Relaxed crystal structures

La5C2I9 (P-1), relaxed in r2SCAN+rVV10:
{"group": "P-1", "cell": {"a": 8.065, "b": 10.125, "c": 14.413, "alpha": 79.14, "beta": 80.72, "gamma": 85.01}, "sites": [["La", "2i", 0.0498, 0.4663, 0.3259], ["La", "2i", 0.1593, 0.0335, 0.8029], ["La", "2i", 0.1798, 0.6444, 0.8613], ["La", "2i", 0.2228, 0.1359, 0.2365], ["La", "2i", 0.2391, 0.8403, 0.5793], ["C", "2i", 0.0424, 0.7235, 0.717], ["C", "2i", 0.0938, 0.8461, 0.742], ["I", "2i", 0.0936, 0.152, 0.0243], ["I", "2i", 0.1166, 0.1611, 0.5035], ["I", "2i", 0.1972, 0.8132, 0.2256], ["I", "2i", 0.2038, 0.4924, 0.0884], ["I", "2i", 0.2543, 0.557, 0.4969], ["I", "2i", 0.2574, 0.3599, 0.7723], ["I", "2i", 0.4258, 0.8502, 0.9272], ["I", "2i", 0.4607, 0.3451, 0.3016], ["I", "2i", 0.4956, 0.0561, 0.6345]]}

LiLa(CN2)2 (P21/m), relaxed in r2SCAN+rVV10:
{"group": "P2_1/m", "cell": {"a": 5.399, "b": 3.767, "c": 10.12, "beta": 101.13}, "sites": [["Li", "2e", 0.0987, 0.25, 0.3547], ["La", "2e", 0.5148, 0.25, 0.8063], ["C", "2e", 0.7208, 0.25, 0.4732], ["C", "2e", 0.927, 0.25, 0.1093], ["N", "2e", 0.1522, 0.25, 0.1592], ["N", "2e", 0.6985, 0.25, 0.0652], ["N", "2e", 0.7109, 0.25, 0.3497], ["N", "2e", 0.7425, 0.25, 0.5952]]}

La3CI5 (P-1), relaxed in r2SCAN+rVV10:
{"group": "P-1", "cell": {"a": 7.972, "b": 9.697, "c": 9.774, "alpha": 107.71, "beta": 97.36, "gamma": 105.3}, "sites": [["La", "2i", 0.0272, 0.2252, 0.4204], ["La", "2i", 0.1072, 0.539, 0.2706], ["La", "2i", 0.3842, 0.641, 0.6865], ["C", "2i", 0.0882, 0.5312, 0.5419], ["I", "2i", 0.0922, 0.8745, 0.3135], ["I", "2i", 0.1784, 0.2213, 0.1307], ["I", "2i", 0.2665, 0.5873, 0.9711], ["I", "2i", 0.3602, 0.9732, 0.7821], ["I", "2i", 0.4531, 0.3041, 0.5943]]}

LiLa(CO3)2 (C2/c), relaxed in r2SCAN+rVV10:
{"group": "C2/c", "cell": {"a": 10.131, "b": 7.846, "c": 6.832, "beta": 124.57}, "sites": [["Li", "4e", 0, 0.2472, 0.25], ["La", "4e", 0, 0.8059, 0.25], ["C", "8f", 0.2321, 0.4421, 0.6274], ["O", "8f", 0.1209, 0.0853, 0.195], ["O", "8f", 0.1241, 0.3292, 0.5589], ["O", "8f", 0.2023, 0.4146, 0.0207]]}

La(CN2)F (Cmcm), relaxed in r2SCAN+rVV10:
{"group": "Cmcm", "cell": {"a": 3.865, "b": 8.698, "c": 7.802}, "sites": [["La", "4c", 0, 0.2772, 0.25], ["C", "4a", 0, 0, 0], ["N", "8f", 0, 0.1323, 0.5524], ["F", "4c", 0, 0.5805, 0.25]]}

La2O(CN2)2 (C2/c), relaxed in r2SCAN+rVV10:
{"group": "C2/c", "cell": {"a": 13.482, "b": 6.239, "c": 6.071, "beta": 104.59}, "sites": [["La", "8f", 0.1007, 0.215, 0.0748], ["C", "8f", 0.1529, 0.2723, 0.6115], ["O", "4e", 0, 0.974, 0.25], ["N", "8f", 0.092, 0.382, 0.4711], ["N", "8f", 0.209, 0.1556, 0.7517]]}

La2(CN2)NCl (Cmmm), relaxed in r2SCAN+rVV10:
{"group": "Cmmm", "cell": {"a": 9.571, "b": 13.412, "c": 3.926}, "sites": [["La", "4g", 0.2099, 0, 0], ["La", "4j", 0, 0.3619, 0.5], ["C", "4e", 0.25, 0.25, 0], ["N", "4h", 0.3433, 0, 0.5], ["N", "8p", 0.173, 0.323, 0], ["Cl", "4j", 0, 0.1233, 0.5]]}

NaLa(CO3)2 (Pmc21), relaxed in r2SCAN+rVV10:
{"group": "Pmc2_1", "cell": {"a": 5.15, "b": 6.402, "c": 7.144}, "sites": [["Na", "2a", 0, 0.0207, 0], ["La", "2b", 0.5, 0.3653, 0.2961], ["C", "2a", 0, 0.4651, 0.9662], ["C", "2b", 0.5, 0.0874, 0.7155], ["O", "2a", 0, 0.3561, 0.3846], ["O", "2b", 0.5, 0.2692, 0.6367], ["O", "4c", 0.2182, 0.3756, 0.0017], ["O", "4c", 0.287, 0.0071, 0.2525]]}

La2O2(CO3) (Ama2), relaxed in r2SCAN+rVV10:
{"group": "Ama2", "cell": {"a": 15.981, "b": 6.966, "c": 4.097}, "sites": [["La", "8c", 0.0954, 0.1673, 0], ["C", "4b", 0.25, 0.0359, 0.3904], ["O", "4b", 0.25, 0.1226, 0.1161], ["O", "8c", 0.0569, 0.3323, 0.5012], ["O", "8c", 0.1789, 0.494, 0.0221]]}

La(CO3)F (P-62m), relaxed in r2SCAN+rVV10:
{"group": "P-62m", "cell": {"a": 7.221, "c": 4.91}, "sites": [["La", "3f", 0.3272, 0, 0], ["C", "3g", 0.6014, 0, 0.5], ["O", "3g", 0.4222, 0, 0.5], ["O", "6i", 0.6856, 0, 0.2709], ["F", "1a", 0, 0, 0], ["F", "2c", "1/3", "2/3", 0]]}
